Ba2CP2Br2 (C2/m)

Ba2CP2Br2 was derived from Ba2CN2Br2 (C2/m; itself a constructed crystal) by replacing N by P.

r2SCAN: meta-GGA DFT (VASP), gave the structure
HSE06: hybrid DFT (Quantum ESPRESSO), at the r2SCAN geometry
PBEsol: plane-wave DFT (VASP), relaxed for itself

Computing times, on virtual CPUs of a shared Intel Xeon server
Method | k-points | One run
r2SCAN (VASP) | 6×6×3 | not given
r2SCAN (GPAW) | 6×6×3 | 12 min on 8 CPUs
PBEsol (VASP) | 6×6×3 | not given
GLLB-SC (GPAW) | 6×6×3 | 5.3 min on 2 CPUs
HSE06 (Quantum ESPRESSO) | 3×3×2 | not given
One run is the wall time to compute the 7-atom cell from scratch, at fixed geometry with those k-points, plus any analysis of its bands, orbitals and charges, which differs between methods.

The cell's proportions changed by 38% as it relaxed. The HSE06 k-mesh misses a band edge, which was reached by a step of 0.34 eV along the r2SCAN bands. The formation energy's elemental references include the Br2 molecule, diamond-cubic C and orthorhombic P.

The crystal is monoclinic (C2/m). Its primitive cell in extended XYZ format, in Å:
7
Lattice="4.6513 -2.7926 -0.4323 4.6513 2.7926 -0.4323 -1.4065 0 9.1517" pbc="T T T"
C 0 0 0
P -0.239 0 8.006
P 8.135 0 0.281
Br 2.458 0 5.435
Br 5.438 0 2.852
Ba 2.186 0 2.092
Ba 5.71 0 6.196

Property | Method and value
Band gap (eV) | r2SCAN gives 1.96, HSE06 gives 2.41, PBEsol gives 1.63
Formation energy (eV/atom) | r2SCAN gives −1.369, PBEsol gives −1.139
Volume per atom (Å³) | r2SCAN gives 33.48, PBEsol gives 31.83
Mean static permittivity | PBEsol gives 9.6
Bulk modulus (GPa) | r2SCAN gives 27, PBEsol gives 28
Harmonic-mean hole mass (m_e) | PBEsol gives 0.78

In r2SCAN the gap is indirect; the valence edge is mainly P p; the conduction edge is mainly C p and P p. The hybrid r2SCAN50 in the program VASP has no result, as it failed a test of convergence.

At 0 K, PBEsol finds no imaginary vibration at the zone centre.